Relaxed surfaces of MgZnSe2 (P-4m2)

Miller indices refer to the conventional cell with roughly a = 4.1 Å, c = 5.8 Å. A slab's termination, or an adsorbate's site, needn't be the most stable one. Unless it was free, the lattice is the bulk crystal's, which may come from another functional.

A (112) slab (4 Mg, 8 Se and 4 Zn atoms), relaxed in r2SCAN:
16
Lattice="5.793 0 0 0 8.2235 0 0 0 20.5918" pbc="T T F"
Se 4.466 2.042 7.014
Se 4.286 6.303 7.096
Zn 5.498 0.028 7.749
Mg 5.543 4.208 7.659
Mg 3.014 2.087 9.095
Zn 3.027 6.225 9.167
Se 1.542 8.214 9.31
Se 1.59 4.214 9.367
Se 4.487 6.174 11.225
Se 4.439 2.174 11.282
Zn 0.13 4.163 11.425
Mg 0.117 0.078 11.496
Zn 2.602 2.136 12.843
Mg 2.646 6.18 12.933
Se 1.39 4.085 13.496
Se 1.569 0.122 13.578

A (112) slab with CO added as an adsorbate (1 C, 4 Mg, 1 O, 8 Se and 4 Zn atoms), relaxed in r2SCAN with the first 8 atoms held:
18
Lattice="5.793 0 0 0 8.2235 0 0 0 20.5918" pbc="T T F"
Se 4.466 2.042 5.764
Se 4.286 6.303 5.846
Mg 5.543 4.208 6.409
Zn 5.498 0.028 6.499
Mg 3.014 2.087 7.845
Zn 3.027 6.225 7.917
Se 1.59 4.214 8.117
Se 1.542 8.214 8.06
Se 4.437 2.175 10.045
Se 4.473 6.179 9.966
Mg 0.124 0.065 10.236
Zn 0.129 4.185 10.164
Zn 2.582 2.154 11.589
Mg 2.774 6.185 11.834
Se 1.38 4.111 12.243
Se 1.561 0.132 12.332
C 4.162 6.19 13.726
O 4.732 6.246 14.69
